Relaxed structures from a DFT study of gaseous Hf(SH)4; name: tetrakis(sulfanyl)hafnium

They can include metastable forms and fragments. An ion may have rearranged or come apart. Learned potentials proposed many of the starting structures.

The neutral form of Hf(SH)4 (4 H, 1 Hf and 4 S atoms, singlet), relaxed in ωB97X-D3(BJ):
9
pbc="F F F"
Hf 0 -0.001 -0.001
S -1.642 1.765 0.05
H -0.678 2.615 0.45
S -0.95 -1.925 -1.103
H -1.738 -2.118 -0.029
S 1.958 0.718 -1.213
H 1.154 1.163 -2.198
S 0.628 -0.565 2.259
H 1.266 -1.651 1.784

The cation of Hf(SH)4 (4 H, 1 Hf and 4 S atoms, charge +1, doublet), relaxed in ωB97X-D3(BJ):
9
pbc="F F F"
Hf 0.008 0.117 -0.075
S -1.667 1.769 0.21
H -0.927 2.729 -0.377
S -0.847 -2.177 -0.443
H -2.032 -1.937 0.151
S 1.964 0.591 -1.328
H 1.541 1.82 -1.68
S 0.415 -1.171 1.999
H 1.546 -1.741 1.543

The anion of Hf(SH)4 (4 H, 1 Hf and 4 S atoms, charge -1, doublet), relaxed in ωB97X-D3(BJ):
9
pbc="F F F"
Hf 0.001 -0.001 -0.001
S -1.454 1.958 0.396
H -0.54 2.8 0.914
S -1.297 -1.868 -0.974
H -0.308 -2.774 -1.089
S 1.789 0.644 -1.582
H 1.023 0.997 -2.632
S 0.963 -0.737 2.156
H -0.179 -1.019 2.811
